Relaxed point defects in Bi2W2O9 (Pbcn)

Each is one defect in a periodic cell, named by the atoms that it adds and removes. Nearby atoms may have rearranged, and its site needn't be the most stable one. Unless it was free, the lattice is the bulk crystal's, which may come from another functional.

N in place of one O atom (Bi32NO143W32, charge -1), loosely relaxed in r2SCAN:
208
Lattice="0 0 10.9163 0 -10.873 5.4581 23.8366 0 0" pbc="T T T"
Bi 7.176 -1.414 0.832
W 1.817 -1.388 0.906
O 3.603 -1.002 1.235
O 23.821 -1.682 1.355
O 20.205 -0.983 1.497
W 22 -1.386 1.815
Bi 16.597 -1.472 1.985
O 5.952 -2.733 2.257
O 10.365 -2.479 2.315
O 9.861 -5.256 2.712
O 2.079 -2.557 2.691
O 14.03 -0.178 2.749
O 21.721 -2.9 2.752
O 22.264 -5.679 3.14
O 13.495 -2.954 3.143
O 22.26 -0.243 3.142
O 17.871 -5.493 3.203
O 17.884 -2.773 3.202
O 17.871 -0.054 3.203
Bi 4.685 -6.71 3.497
Bi 7.245 -3.996 3.488
Bi 4.695 -1.221 3.464
W 10.105 -6.772 3.644
W 1.823 -4.062 3.64
W 10.091 -1.335 3.638
O 8.302 -1.739 3.944
O 8.316 -7.164 3.962
O 3.61 -4.473 3.956
O 11.94 -6.468 4.107
O 23.823 -3.756 4.097
O 11.925 -1.031 4.092
O 15.549 -7.184 4.206
O 20.211 -4.465 4.208
O 15.545 -1.735 4.21
W 13.757 -6.769 4.542
W 22.004 -4.055 4.541
W 13.75 -1.33 4.539
Bi 19.156 -6.678 4.716
Bi 16.6 -3.957 4.715
Bi 19.155 -1.239 4.715
O 5.987 -8.22 5.004
O 5.958 -5.508 4.994
O 5.983 -2.792 4.999
O 1.56 -0.228 5.046
O 5.971 -0.057 5.025
O 10.368 -8.371 5.056
O 1.558 -5.66 5.056
O 10.345 -2.934 5.051
O 2.089 -8.316 5.399
O 9.823 -5.593 5.427
O 2.102 -2.885 5.417
O 9.812 -0.154 5.41
O 14.045 -10.699 5.488
O 21.704 -7.989 5.491
O 14.063 -5.27 5.489
O 21.705 -2.555 5.488
O 17.872 -10.812 5.932
O 22.246 -10.647 5.865
O 17.884 -8.097 5.933
O 13.505 -7.926 5.863
O 17.87 -5.376 5.932
O 22.254 -5.211 5.863
O 17.885 -2.658 5.932
O 13.504 -2.483 5.861
Bi 7.248 -6.91 6.225
Bi 4.689 -4.187 6.207
Bi 7.234 -1.476 6.231
Bi 4.737 -9.641 6.296
W 10.095 -9.536 6.364
W 1.823 -6.828 6.364
W 10.105 -4.093 6.376
W 1.818 -1.383 6.366
O 8.307 -9.127 6.678
O 3.609 -6.417 6.693
O 8.323 -3.694 6.726
O 3.596 -0.973 6.707
O 11.925 -9.837 6.821
O 23.824 -7.126 6.819
O 11.946 -4.403 6.795
O 23.817 -1.695 6.806
O 15.551 -3.688 6.949
O 20.208 -0.978 6.949
O 15.547 -9.133 6.954
O 20.208 -6.414 6.952
W 13.752 -9.537 7.271
W 22.004 -6.823 7.272
W 13.757 -4.099 7.271
W 22.003 -1.388 7.272
Bi 19.156 -9.626 7.442
Bi 16.594 -6.909 7.448
Bi 19.156 -4.19 7.444
Bi 16.594 -1.471 7.447
N 6.013 -10.849 7.688
O 5.971 -8.064 7.723
O 5.964 -5.356 7.722
O 5.948 -2.655 7.72
O 1.557 -10.644 7.772
O 10.34 -7.916 7.78
O 1.552 -5.207 7.774
O 10.416 -2.472 7.758
O 9.811 -10.701 8.145
O 2.093 -7.986 8.15
O 21.719 -8.335 8.211
O 14.041 -5.611 8.209
O 9.864 -5.238 8.159
O 21.718 -2.9 8.21
O 2.081 -2.545 8.152
O 14.027 -0.175 8.206
O 13.495 -8.394 8.598
O 22.261 -5.679 8.599
O 13.493 -2.958 8.597
O 22.261 -0.246 8.599
O 17.885 -8.21 8.661
O 17.869 -5.491 8.661
O 17.884 -2.772 8.661
O 17.871 -0.055 8.662
Bi 7.227 -9.477 8.92
Bi 4.697 -6.678 8.943
Bi 7.229 -3.936 8.966
Bi 4.674 -1.238 8.958
W 1.823 -9.496 9.094
W 10.089 -6.757 9.1
W 1.824 -4.059 9.093
W 10.089 -1.334 9.077
O 8.303 -1.724 9.301
O 3.611 -9.892 9.415
O 8.304 -7.084 9.43
O 3.611 -4.451 9.406
O 23.826 -9.192 9.548
O 11.939 -6.472 9.554
O 23.823 -3.759 9.554
O 11.935 -1.038 9.566
O 20.211 -9.897 9.671
O 15.548 -7.178 9.663
O 20.208 -4.461 9.669
O 15.545 -1.737 9.661
W 22.004 -9.489 9.999
W 13.752 -6.764 9.999
W 22.004 -4.053 9.999
W 13.746 -1.328 10
Bi 16.6 -9.393 10.173
Bi 19.154 -6.674 10.172
Bi 16.594 -3.952 10.175
Bi 19.156 -1.238 10.17
O 5.937 -8.209 10.448
O 5.967 -0.051 10.403
O 10.338 -8.363 10.509
O 1.574 -5.66 10.514
O 5.966 -5.486 10.454
O 10.31 -2.922 10.513
O 5.923 -2.759 10.457
O 1.569 -0.226 10.504
O 14.043 -10.701 10.942
O 2.097 -8.32 10.872
O 21.711 -7.989 10.946
O 9.854 -5.595 10.887
O 14.052 -5.265 10.948
O 2.091 -2.887 10.873
O 21.71 -2.552 10.947
O 9.808 -0.152 10.856
O 22.255 -10.645 11.32
O 13.508 -7.92 11.321
O 22.251 -5.208 11.321
O 13.51 -2.484 11.323
O 17.872 -10.811 11.39
O 17.884 -8.092 11.39
O 17.869 -5.374 11.391
O 17.884 -2.656 11.391
Bi 4.69 -9.626 11.686
Bi 7.233 -6.929 11.656
Bi 4.694 -4.191 11.69
W 10.094 -9.529 11.824
W 1.823 -6.824 11.83
W 10.091 -4.092 11.835
O 8.31 -9.132 12.165
O 3.61 -6.435 12.171
O 8.31 -3.754 12.196
O 11.933 -9.826 12.255
O 23.821 -7.12 12.267
O 11.938 -4.384 12.272
O 15.547 -9.133 12.41
O 20.208 -6.414 12.408
O 15.549 -3.69 12.41
W 13.751 -9.534 12.727
W 22.003 -6.822 12.73
W 13.752 -4.099 12.731
Bi 19.161 -9.628 12.904
Bi 16.598 -6.909 12.901
Bi 19.157 -4.19 12.902
O 5.966 -10.825 13.175
O 1.513 -10.641 13.218
O 5.954 -8.122 13.186
O 10.37 -7.914 13.233
O 5.962 -5.415 13.185
O 1.551 -5.21 13.235
O 9.855 -10.682 13.604
O 2.071 -7.982 13.608
O 21.718 -8.334 13.668
O 14.037 -5.612 13.67
O 13.491 -8.391 14.054
O 17.885 -8.211 14.119
Bi 7.234 -9.421 14.417
W 1.822 -9.502 14.54
O 3.601 -9.904 14.803
O 23.813 -9.198 15.016
O 20.207 -9.9 15.12
W 22.005 -9.49 15.459
Bi 16.6 -9.396 15.63

N in place of one O atom (Bi32NO143W32, charge +1), loosely relaxed in r2SCAN:
208
Lattice="0 0 10.9163 0 -10.873 5.4581 23.8366 0 0" pbc="T T T"
Bi 7.258 -1.451 0.762
W 1.843 -1.334 0.916
O 0.026 -1.682 1.349
O 3.64 -0.949 1.26
O 20.246 -0.947 1.508
W 22.038 -1.363 1.813
Bi 16.572 -1.446 1.981
O 5.927 -2.683 2.257
O 10.357 -2.477 2.326
O 9.816 -5.245 2.718
O 21.76 -2.873 2.748
O 2.162 -2.594 2.68
O 14.005 -0.173 2.756
O 22.188 -5.705 3.082
O 13.47 -2.946 3.14
O 22.342 -0.209 3.127
O 17.845 -5.461 3.199
O 17.863 -2.755 3.191
O 17.868 -0.037 3.195
Bi 7.24 -3.954 3.489
Bi 4.694 -1.232 3.52
W 10.086 -6.763 3.649
W 10.082 -1.334 3.647
Bi 4.768 -6.704 3.653
W 1.929 -4.062 3.678
O 0.062 -3.919 3.881
O 8.283 -1.757 3.948
O 8.296 -7.162 3.965
O 11.917 -6.462 4.11
O 3.697 -4.366 4.136
O 11.902 -1.031 4.115
O 15.535 -7.179 4.207
O 20.248 -4.415 4.246
O 15.531 -1.724 4.205
W 13.74 -6.765 4.546
W 22.045 -4.068 4.497
W 13.735 -1.328 4.545
Bi 19.141 -6.662 4.712
Bi 16.581 -3.953 4.708
Bi 19.152 -1.242 4.694
O 5.941 -8.155 4.991
O 5.986 -5.492 5.039
O 5.965 -2.772 5.011
O 6.006 -0.058 4.985
O 10.339 -8.376 5.059
O 1.598 -5.653 5.053
O 10.318 -2.935 5.074
O 1.615 -0.194 5.097
O 2.117 -8.302 5.406
O 9.802 -5.597 5.438
O 2.006 -2.886 5.386
O 21.883 -2.559 5.449
O 9.77 -0.155 5.429
O 14.019 -10.698 5.493
O 21.74 -7.996 5.473
O 14.037 -5.269 5.5
O 22.3 -10.651 5.844
O 22.322 -5.227 5.809
O 17.872 -10.813 5.927
O 17.879 -8.089 5.923
O 13.495 -7.926 5.863
O 17.855 -5.375 5.924
O 17.875 -2.655 5.922
O 13.498 -2.491 5.863
Bi 7.261 -1.469 6.22
Bi 4.698 -9.638 6.253
Bi 7.266 -6.911 6.282
Bi 4.7 -4.163 6.28
W 10.086 -9.533 6.377
W 1.845 -6.813 6.375
W 10.091 -4.102 6.389
W 1.836 -1.385 6.388
O 8.29 -9.133 6.697
O 3.635 -6.387 6.675
O 8.29 -3.707 6.744
O 3.646 -1.074 6.705
O 11.91 -9.831 6.825
O 0.014 -7.121 6.81
O 11.913 -4.395 6.821
O 20.236 -6.404 6.921
O 0.019 -1.642 6.864
O 20.23 -1.015 6.888
O 15.538 -9.138 6.958
O 15.539 -3.693 6.966
W 13.738 -9.532 7.276
W 22.028 -6.812 7.254
W 13.744 -4.095 7.279
W 22.016 -1.388 7.261
Bi 19.163 -9.629 7.424
Bi 16.569 -6.907 7.416
Bi 19.145 -4.169 7.427
Bi 16.588 -1.47 7.43
O 5.984 -10.833 7.734
O 5.975 -8.131 7.718
O 6.022 -5.386 7.738
O 1.584 -10.651 7.84
O 10.334 -7.916 7.789
O 1.549 -5.235 7.824
O 5.979 -2.651 7.755
O 10.337 -2.48 7.797
O 2.144 -7.975 8.135
O 9.801 -10.697 8.166
O 21.766 -8.325 8.202
O 14.013 -5.607 8.219
O 9.813 -5.254 8.178
O 21.727 -2.898 8.197
O 2.091 -2.576 8.16
O 14.005 -0.173 8.214
O 13.478 -8.385 8.598
O 22.272 -5.659 8.573
O 17.839 -5.478 8.634
O 13.477 -2.947 8.6
O 22.241 -0.235 8.583
O 17.879 -8.187 8.655
O 17.877 -2.76 8.657
O 17.871 -0.056 8.654
Bi 7.286 -3.964 8.924
Bi 4.693 -1.214 8.936
Bi 7.261 -9.409 8.963
Bi 4.674 -6.689 8.977
W 1.868 -9.453 9.132
W 10.083 -6.77 9.115
W 1.804 -4.067 9.133
W 10.081 -1.331 9.117
O 3.667 -9.844 9.438
O 8.286 -7.157 9.434
O 3.587 -4.501 9.455
O 8.282 -1.734 9.451
O 20.25 -9.922 9.633
O 0.052 -9.133 9.641
O 11.911 -6.473 9.567
O 20.191 -4.433 9.629
O 23.798 -3.729 9.563
O 11.903 -1.026 9.562
O 15.531 -7.174 9.667
O 15.531 -1.723 9.673
W 22.027 -9.485 9.983
W 13.74 -6.768 10.006
W 21.981 -4.055 9.991
W 13.735 -1.324 10.002
Bi 19.077 -6.68 10.099
Bi 16.582 -9.398 10.158
Bi 16.565 -3.938 10.157
Bi 19.152 -1.231 10.159
O 10.325 -8.376 10.525
O 5.985 -8.225 10.466
O 5.928 -5.513 10.497
O 10.33 -2.938 10.527
O 5.938 -2.765 10.48
O 1.587 -0.156 10.535
O 5.988 -0.03 10.465
O 1.441 -5.497 10.662
N 2.202 -8.161 10.907
O 21.658 -7.988 10.936
O 9.8 -5.598 10.897
O 2.14 -2.815 10.86
O 9.794 -0.163 10.893
O 14.019 -10.701 10.951
O 14.028 -5.268 10.956
O 21.708 -2.568 10.962
O 22.269 -10.631 11.308
O 13.489 -7.929 11.322
O 3.423 -7.413 11.263
O 22.175 -5.263 11.299
O 13.483 -2.486 11.317
O 17.868 -10.816 11.374
O 17.867 -8.1 11.372
O 17.832 -5.364 11.366
O 17.873 -2.657 11.395
Bi 4.707 -9.606 11.687
Bi 7.236 -6.902 11.692
Bi 4.723 -4.106 11.676
W 10.083 -9.536 11.843
W 10.085 -4.099 11.845
W 1.561 -6.742 11.94
O 8.29 -9.119 12.197
O 23.717 -7.215 12.244
O 8.288 -3.692 12.183
O 11.902 -9.84 12.278
O 11.913 -4.399 12.278
O 15.533 -9.138 12.415
O 20.058 -6.471 12.448
O 15.529 -3.678 12.409
W 13.738 -9.533 12.733
W 21.81 -6.841 12.696
W 13.738 -4.093 12.735
Bi 19.134 -9.625 12.887
Bi 16.582 -6.905 12.898
Bi 19.084 -4.147 12.861
O 6.016 -10.829 13.192
O 1.622 -10.63 13.235
O 5.947 -8.092 13.204
O 10.354 -7.908 13.243
O 5.918 -5.401 13.2
O 2.073 -5.329 13.239
O 9.793 -10.694 13.632
O 21.656 -8.355 13.646
O 2.106 -7.935 13.61
O 14.023 -5.602 13.677
O 13.472 -8.385 14.054
O 17.88 -8.204 14.108
Bi 7.273 -9.394 14.394
W 1.849 -9.46 14.55
O 3.642 -9.844 14.867
O 23.83 -9.182 14.946
O 20.215 -9.905 15.15
W 22.015 -9.498 15.447
Bi 16.594 -9.39 15.621

N in place of one O atom (Bi32NO143W32, charge +3, atomic moments summing to 1.5 μB), loosely relaxed in r2SCAN:
208
Lattice="0 0 10.9163 0 -10.873 5.4581 23.8366 0 0" pbc="T T T"
W 1.845 -1.373 0.933
O 0.035 -1.678 1.311
O 3.657 -0.942 1.326
O 20.234 -0.993 1.516
W 22.021 -1.381 1.812
Bi 16.596 -1.479 1.971
O 10.33 -2.513 2.334
O 5.958 -2.405 2.334
O 9.734 -5.285 2.685
O 2.121 -2.533 2.707
O 21.783 -2.89 2.76
O 14.041 -0.163 2.771
O 22.285 -5.667 3.128
O 13.485 -2.949 3.123
O 22.313 -0.229 3.121
O 17.881 -5.493 3.195
O 17.883 -2.779 3.197
O 17.873 -0.06 3.199
Bi 4.669 -6.609 3.445
Bi 7.254 -3.844 3.442
W 10.094 -6.775 3.638
W 1.821 -4.052 3.65
W 10.118 -1.338 3.638
Bi 4.531 -1.44 3.688
O 8.273 -7.204 4.024
O 11.889 -6.473 4
O 3.651 -4.392 3.962
O 8.314 -1.699 4.032
O 0.023 -3.762 4.111
O 11.925 -1.047 4.079
O 15.535 -7.153 4.247
O 20.225 -4.447 4.203
O 15.542 -1.751 4.223
W 13.75 -6.774 4.53
W 22.006 -4.059 4.543
W 13.76 -1.345 4.544
Bi 16.59 -9.401 4.723
Bi 19.146 -6.693 4.692
Bi 16.602 -3.972 4.697
Bi 19.153 -1.26 4.694
O 5.956 -0.112 4.928
O 10.411 -8.393 5.017
O 5.903 -8.225 4.982
O 6.003 -5.493 4.97
O 5.901 -2.785 5.017
O 1.633 -5.661 5.067
O 10.342 -2.979 5.061
O 1.513 -0.248 5.067
O 2.18 -8.324 5.396
O 9.777 -5.64 5.424
O 2.126 -2.882 5.423
O 9.873 -0.164 5.419
O 14.016 -10.733 5.495
O 21.734 -7.999 5.505
O 13.967 -5.271 5.484
O 21.735 -2.566 5.504
O 22.259 -10.66 5.841
O 13.454 -7.929 5.834
O 22.264 -5.23 5.848
O 13.478 -2.511 5.847
O 17.864 -10.828 5.932
Bi 4.38 -9.678 5.884
O 17.889 -8.103 5.927
O 17.876 -5.387 5.924
O 17.884 -2.675 5.928
Bi 7.346 -6.925 6.053
Bi 4.683 -4.29 6.235
W 10.09 -9.533 6.336
Bi 7.25 -1.566 6.257
W 1.831 -6.832 6.384
W 10.09 -4.127 6.377
W 1.786 -1.399 6.378
O 8.344 -9.084 6.616
O 8.27 -3.722 6.698
O 3.609 -0.955 6.675
O 11.926 -9.854 6.826
O 0.029 -7.125 6.796
O 3.622 -6.43 6.772
O 11.882 -4.42 6.845
O 15.524 -9.121 6.914
O 15.528 -3.723 6.943
O 0 -1.723 6.852
O 20.227 -6.426 6.975
O 20.205 -0.997 6.954
W 13.732 -9.541 7.272
W 22.009 -6.815 7.278
W 13.744 -4.109 7.269
W 21.986 -1.385 7.279
Bi 19.162 -9.637 7.429
Bi 16.601 -6.915 7.424
Bi 19.148 -4.195 7.421
Bi 16.605 -1.48 7.423
O 5.873 -8.222 7.711
O 5.949 -2.733 7.716
O 1.553 -10.647 7.79
O 10.372 -7.937 7.782
O 5.946 -5.479 7.767
O 1.575 -5.198 7.791
O 10.308 -2.499 7.779
N 5.975 -9.458 7.9
O 9.815 -10.714 8.146
O 21.763 -8.322 8.225
O 2.124 -8.009 8.156
O 14.013 -5.615 8.216
O 9.749 -5.309 8.164
O 21.722 -2.891 8.23
O 2.152 -2.548 8.166
O 14.057 -0.177 8.225
O 13.487 -8.375 8.585
O 22.298 -5.655 8.585
O 13.479 -2.95 8.579
O 22.255 -0.219 8.587
O 17.888 -8.219 8.651
O 17.878 -5.499 8.656
O 17.881 -2.782 8.658
O 17.867 -0.067 8.651
Bi 4.646 -1.306 8.848
Bi 7.25 -4.042 8.93
Bi 4.552 -6.551 9.044
W 1.812 -9.505 9.113
W 10.131 -6.795 9.107
W 1.792 -4.043 9.11
W 10.108 -1.329 9.093
O 3.637 -4.507 9.45
O 3.586 -9.987 9.487
O 8.342 -7.303 9.508
O 11.915 -6.46 9.55
O 0.017 -3.721 9.537
O 8.282 -1.778 9.45
O 11.905 -1.026 9.494
O 0.013 -9.179 9.576
O 20.232 -9.911 9.656
Bi 7.656 -9.488 9.654
O 15.552 -7.165 9.678
O 20.216 -4.465 9.69
O 15.533 -1.76 9.692
W 22.012 -9.504 10.006
W 13.767 -6.789 9.999
W 21.991 -4.061 10
W 13.755 -1.352 9.995
Bi 16.619 -9.415 10.136
Bi 19.158 -6.693 10.152
Bi 16.602 -3.984 10.156
Bi 19.126 -1.263 10.153
O 5.985 -2.81 10.444
O 5.911 -0.07 10.421
O 10.452 -8.41 10.529
O 6.047 -8.247 10.48
O 1.551 -5.642 10.511
O 5.928 -5.505 10.49
O 10.359 -2.938 10.515
O 1.652 -0.182 10.537
O 2.143 -8.299 10.872
O 9.771 -5.59 10.872
O 2.176 -2.858 10.873
O 9.79 -0.183 10.861
O 14.03 -10.723 10.968
O 21.723 -8.015 10.967
O 14.012 -5.29 10.955
O 21.739 -2.567 10.959
O 22.269 -10.68 11.31
O 13.508 -7.963 11.305
O 22.28 -5.225 11.302
O 13.452 -2.515 11.297
O 17.869 -10.829 11.379
O 17.894 -8.111 11.381
O 17.875 -5.395 11.39
O 17.878 -2.676 11.384
Bi 7.34 -1.507 11.521
Bi 4.63 -9.654 11.618
Bi 7.233 -6.844 11.74
Bi 4.641 -4.138 11.659
W 1.816 -6.806 11.822
W 10.097 -4.099 11.825
W 10.184 -9.556 11.855
O 8.252 -9.187 11.908
O 3.621 -6.363 12.133
O 8.269 -3.622 12.129
O 11.939 -9.862 12.328
O 0.01 -7.124 12.266
O 11.887 -4.42 12.282
O 15.585 -9.154 12.418
O 20.227 -6.411 12.409
O 15.525 -3.699 12.396
W 13.815 -9.543 12.735
W 22.007 -6.82 12.732
W 13.745 -4.102 12.723
Bi 19.133 -9.626 12.878
Bi 16.623 -6.899 12.876
Bi 19.162 -4.188 12.885
O 5.94 -10.84 13.134
O 1.526 -10.637 13.225
O 5.953 -8.043 13.187
O 10.227 -7.96 13.225
O 5.95 -5.263 13.175
O 1.579 -5.205 13.249
O 9.751 -10.709 13.593
O 2.101 -7.972 13.598
O 21.733 -8.326 13.685
O 14.019 -5.607 13.667
O 13.517 -8.385 14.04
O 17.887 -8.203 14.116
Bi 7.156 -9.421 14.413
W 1.752 -9.469 14.523
O 3.631 -9.908 14.768
O 0 -9.172 15.006
O 20.188 -9.879 15.156
W 21.962 -9.494 15.458

N in place of one O atom (Bi32NO143W32, atomic moments summing to 0.7 μB), loosely relaxed in r2SCAN:
208
Lattice="0 0 10.9163 0 -10.873 5.4581 23.8366 0 0" pbc="T T T"
Bi 7.232 -1.471 0.738
W 1.83 -1.373 0.914
O 3.634 -0.979 1.225
O 23.833 -1.691 1.351
O 20.221 -0.967 1.498
W 22.016 -1.378 1.816
Bi 16.594 -1.467 1.99
O 5.947 -2.664 2.245
O 10.352 -2.479 2.319
O 9.811 -5.258 2.702
O 2.118 -2.519 2.715
O 21.732 -2.884 2.761
O 14.02 -0.172 2.756
O 22.277 -5.668 3.131
O 13.48 -2.95 3.139
O 22.285 -0.224 3.136
O 17.872 -5.488 3.208
O 17.881 -2.77 3.209
O 17.873 -0.051 3.208
Bi 4.692 -6.681 3.493
Bi 7.234 -3.962 3.465
Bi 4.674 -1.247 3.462
W 10.087 -6.769 3.641
W 10.089 -1.332 3.641
W 1.839 -4.03 3.656
O 8.295 -7.173 3.96
O 3.633 -4.447 3.972
O 8.296 -1.739 3.958
O 11.915 -6.468 4.098
O 0.003 -3.738 4.104
O 11.916 -1.031 4.098
O 15.534 -7.174 4.213
O 20.223 -4.459 4.21
O 15.535 -1.738 4.213
W 13.742 -6.767 4.543
W 22.016 -4.046 4.544
W 13.743 -1.331 4.544
Bi 16.597 -9.391 4.716
Bi 19.158 -6.672 4.719
Bi 16.599 -3.958 4.719
Bi 19.155 -1.239 4.718
O 5.946 -8.204 4.974
O 1.574 -5.656 5.048
O 5.966 -5.493 4.98
O 5.952 -2.774 4.976
O 1.586 -0.272 5.031
O 5.966 -0.06 4.977
O 10.34 -8.376 5.056
O 10.341 -2.939 5.056
O 2.117 -8.313 5.417
O 9.802 -5.597 5.422
O 9.802 -0.162 5.422
O 14.029 -10.705 5.494
O 21.726 -7.985 5.492
O 14.029 -5.268 5.494
O 2.124 -2.903 5.457
O 21.723 -2.55 5.497
O 17.872 -10.807 5.938
O 22.268 -10.643 5.86
O 17.882 -8.092 5.937
O 13.489 -7.926 5.861
O 17.873 -5.374 5.938
O 22.267 -5.208 5.86
O 17.883 -2.655 5.936
O 13.49 -2.49 5.861
Bi 4.673 -9.637 6.194
Bi 7.234 -6.911 6.203
Bi 4.673 -4.187 6.198
Bi 7.233 -1.474 6.196
W 10.088 -9.535 6.373
W 1.831 -6.811 6.365
W 10.09 -4.099 6.373
W 1.827 -1.388 6.38
O 8.296 -9.129 6.702
O 3.626 -6.403 6.687
O 8.297 -3.693 6.704
O 3.624 -0.971 6.708
O 11.916 -9.834 6.818
O 0.004 -7.112 6.818
O 11.916 -4.398 6.82
O -0.001 -1.678 6.828
O 20.217 -0.966 6.948
O 15.536 -9.129 6.954
O 20.219 -6.413 6.955
O 15.537 -3.693 6.955
W 13.743 -9.534 7.275
W 22.015 -6.815 7.274
W 13.744 -4.097 7.275
W 22.008 -1.378 7.275
Bi 19.156 -9.622 7.441
Bi 16.593 -6.906 7.447
Bi 19.163 -4.189 7.45
Bi 16.598 -1.469 7.449
O 5.965 -10.817 7.705
O 5.952 -8.096 7.705
O 5.969 -5.377 7.704
O 5.953 -2.655 7.71
O 1.573 -10.672 7.765
O 10.351 -7.916 7.778
O 1.577 -5.198 7.775
O 10.35 -2.479 7.779
O 2.123 -7.996 8.121
O 9.812 -10.694 8.16
O 21.745 -8.33 8.214
O 14.019 -5.609 8.215
O 9.81 -5.258 8.16
O 21.719 -2.887 8.215
O 2.104 -2.539 8.178
O 14.02 -0.172 8.215
O 13.48 -8.387 8.597
O 22.272 -5.67 8.597
O 13.481 -2.95 8.597
O 22.267 -0.231 8.597
O 17.878 -8.208 8.664
O 17.87 -5.489 8.665
O 17.883 -2.771 8.667
O 17.873 -0.053 8.667
Bi 7.231 -9.398 8.927
Bi 4.678 -6.672 8.919
Bi 7.239 -3.96 8.922
Bi 4.663 -1.244 8.924
W 1.843 -9.492 9.08
W 10.087 -6.77 9.1
W 1.829 -4.063 9.113
W 10.088 -1.332 9.101
O 3.64 -9.882 9.41
O 8.295 -7.175 9.417
O 3.634 -4.451 9.414
O 8.295 -1.737 9.421
O 23.826 -3.741 9.544
O 0.022 -9.182 9.556
O 11.915 -6.468 9.556
O 11.915 -1.031 9.557
O 20.224 -9.888 9.68
O 15.534 -7.174 9.671
O 20.217 -4.462 9.671
O 15.536 -1.736 9.672
W 22.014 -9.488 9.997
W 13.742 -6.767 10.002
W 22.011 -4.047 10.002
W 13.743 -1.331 10.002
Bi 16.597 -9.392 10.175
Bi 19.153 -6.672 10.169
Bi 16.599 -3.954 10.176
Bi 19.16 -1.236 10.179
O 5.947 -8.212 10.437
O 5.966 -5.495 10.434
O 5.949 -2.779 10.441
O 5.966 -0.055 10.432
O 10.339 -8.376 10.515
O 1.567 -5.616 10.515
O 10.341 -2.94 10.514
O 1.578 -0.222 10.505
N 2.048 -8.364 10.868
O 21.74 -7.986 10.949
O 9.801 -5.598 10.88
O 2.117 -2.879 10.885
O 9.801 -0.161 10.881
O 14.03 -10.705 10.952
O 14.029 -5.268 10.952
O 21.714 -2.55 10.955
O 22.271 -10.644 11.315
O 13.489 -7.926 11.319
O 22.264 -5.207 11.319
O 13.49 -2.49 11.318
O 17.871 -10.81 11.395
O 17.88 -8.091 11.394
O 17.872 -5.371 11.393
O 17.882 -2.653 11.397
Bi 4.683 -4.188 11.643
Bi 4.683 -9.644 11.658
Bi 7.228 -6.912 11.657
W 10.088 -9.536 11.832
W 1.813 -6.806 11.836
W 10.089 -4.099 11.831
O 3.627 -6.469 12.097
O 8.295 -9.133 12.161
O 8.297 -3.691 12.162
O 11.916 -9.835 12.277
O 23.831 -7.125 12.263
O 11.916 -4.398 12.277
O 15.535 -9.127 12.414
O 20.209 -6.414 12.409
O 15.536 -3.691 12.414
W 13.743 -9.534 12.733
W 21.995 -6.814 12.729
W 13.744 -4.097 12.733
Bi 19.157 -9.624 12.905
Bi 16.596 -6.905 12.905
Bi 19.156 -4.182 12.907
O 5.962 -10.814 13.166
O 1.571 -10.61 13.217
O 5.947 -8.098 13.167
O 10.349 -7.917 13.235
O 5.958 -5.383 13.163
O 1.579 -5.162 13.248
O 9.811 -10.694 13.619
O 2.101 -7.951 13.641
O 21.727 -8.324 13.67
O 14.019 -5.609 13.673
O 13.479 -8.387 14.056
O 17.88 -8.207 14.124
Bi 7.233 -9.4 14.384
W 1.828 -9.477 14.555
O 3.623 -9.89 14.87
O 23.834 -9.186 15.008
O 20.217 -9.89 15.133
W 22.011 -9.485 15.461
